Relaxed structures: Fm-3m Cs2PtCl6(111) on R-3m RbDyO2(0001)

1 cell of Cs2PtCl6(111) on 4 of RbDyO2(0001), with [1-10] along [1-210]; the film is strained by −3.4% and −3.4% in the plane and +2.2% along its normal. The learned potential PET-MAD placed the film on the substrate, for up to three pairs of terminations. DFT then relaxed up to 6 Å on each side of the interface, with the rest of the substrate held and the rest of the film rigid, and the same atoms of each slab alone.

The interface (24 Cl, 8 Cs, 12 Dy, 24 O, 4 Pt and 12 Rb atoms), relaxed in r2SCAN+rVV10:
84
Lattice="-6.9329 0 0 3.4664 -6.0041 0 0 0 56" pbc="T T F"
Rb -1.863 -3.079 6.612
Rb -3.597 -0.077 6.612
O -0.069 -4.04 8.448
O -1.802 -1.038 8.448
O -3.426 -3.976 8.558
O -5.159 -0.974 8.558
Dy 1.74 -4.997 9.542
Dy 0.006 -1.995 9.542
Dy -1.749 -5.01 9.69
Dy -3.482 -2.008 9.69
O 0.02 -5.989 10.811
O -1.713 -2.987 10.811
O 1.694 -3.023 10.758
O -0.04 -0.021 10.758
Rb -3.466 -4.003 12.857
Rb 0 -4.003 12.857
Rb -5.2 -1.001 12.857
Rb -1.733 -1.001 12.857
O -1.733 -5.003 14.951
O 1.733 -5.003 14.951
O -3.466 -2.001 14.951
O 0 -2.001 14.951
Dy -1.733 -3.002 16.095
Dy 1.733 -3.002 16.095
Dy -3.466 0 16.095
Dy 0 0 16.095
O -3.466 -4.003 17.239
O 0 -4.003 17.239
O -5.2 -1.001 17.239
O -1.733 -1.001 17.239
Rb -1.733 -5.003 19.333
Rb 1.733 -5.003 19.333
Rb -3.466 -2.001 19.333
Rb 0 -2.001 19.333
O -3.439 -6.002 21.425
O -5.185 -2.978 21.425
O -1.752 -3.012 21.366
O -3.502 -0.019 21.394
Dy -0.003 -3.995 22.52
Dy -1.729 -1.006 22.52
Dy -3.483 -4.012 22.587
Dy -5.22 -1.012 22.678
O 1.711 -5.016 23.573
O -1.688 -4.977 23.696
O -3.422 -1.974 23.695
O -0.075 -2.044 23.655
Rb 0.33 -5.81 25.644
Rb -1.965 -3.133 25.634
Cl 2.406 -4.606 28.279
Cl -0.938 -4.582 28.445
Cl -2.713 -1.517 28.442
Cs 0.783 -1.541 28.362
Pt 0.789 -5.541 29.764
Cl 0.826 -3.612 31.109
Cl -0.994 -0.469 31.106
Cl -4.304 -0.478 31.183
Cs -2.656 -3.529 31.393
Cs 0.827 -5.521 34.229
Cl -2.64 -5.408 34.388
Cl -4.279 -2.571 34.384
Cl -0.999 -2.573 34.387
Pt -2.64 -3.516 35.753
Cl -4.28 -4.461 37.117
Cl -0.999 -4.467 37.118
Cl -2.641 -1.623 37.119
Cs 0.824 -1.516 37.277
Cs -2.64 -3.52 40.218
Cl 0.826 -3.407 40.377
Cl -4.465 -0.571 40.376
Cl -0.812 -0.57 40.373
Pt 0.827 -1.515 41.742
Cl -2.641 -5.626 43.108
Cl -4.466 -2.466 43.107
Cl -0.813 -2.46 43.106
Cs 0.824 -5.519 43.265
Cs 0.824 -1.509 46.174
Cl -0.822 -4.56 46.394
Cl 2.466 -4.561 46.4
Cl -2.644 -1.402 46.404
Pt 0.821 -5.506 47.764
Cl 0.819 -3.601 49.117
Cl -4.295 -0.451 49.118
Cl -1.001 -0.453 49.122
Cs -2.647 -3.504 49.259

The strained slab of Fm-3m Cs2PtCl6(111) alone (24 Cl, 8 Cs and 4 Pt atoms), relaxed in r2SCAN+rVV10:
36
Lattice="-6.9329 0 0 3.4664 -6.0041 0 0 0 34.56" pbc="T T F"
Cs 0.842 -1.507 6.794
Cl -0.804 -4.558 6.933
Cl 2.487 -4.559 6.938
Cl -2.625 -1.403 6.932
Pt 0.839 -5.51 8.285
Cl -4.272 -0.455 9.648
Cl 0.839 -3.613 9.652
Cl -0.985 -0.456 9.652
Cs -2.628 -3.509 9.855
Cs 0.833 -5.515 12.763
Cl -2.634 -5.402 12.922
Cl -4.273 -2.565 12.918
Cl -0.993 -2.567 12.921
Pt -2.634 -3.51 14.287
Cl -4.274 -4.455 15.651
Cl -0.994 -4.461 15.653
Cl -2.635 -1.618 15.653
Cs 0.83 -1.51 15.811
Cs -2.634 -3.514 18.752
Cl 0.832 -3.401 18.911
Cl -4.459 -0.565 18.91
Cl -0.806 -0.564 18.907
Pt 0.833 -1.509 20.276
Cl -2.635 -5.62 21.642
Cl -4.46 -2.46 21.642
Cl -0.807 -2.454 21.64
Cs 0.83 -5.513 21.8
Cs 0.83 -1.503 24.709
Cl -0.816 -4.554 24.928
Cl 2.472 -4.555 24.934
Cl -2.638 -1.396 24.938
Pt 0.827 -5.5 26.299
Cl 0.825 -3.595 27.652
Cl -4.289 -0.445 27.652
Cl -0.995 -0.447 27.656
Cs -2.641 -3.498 27.794
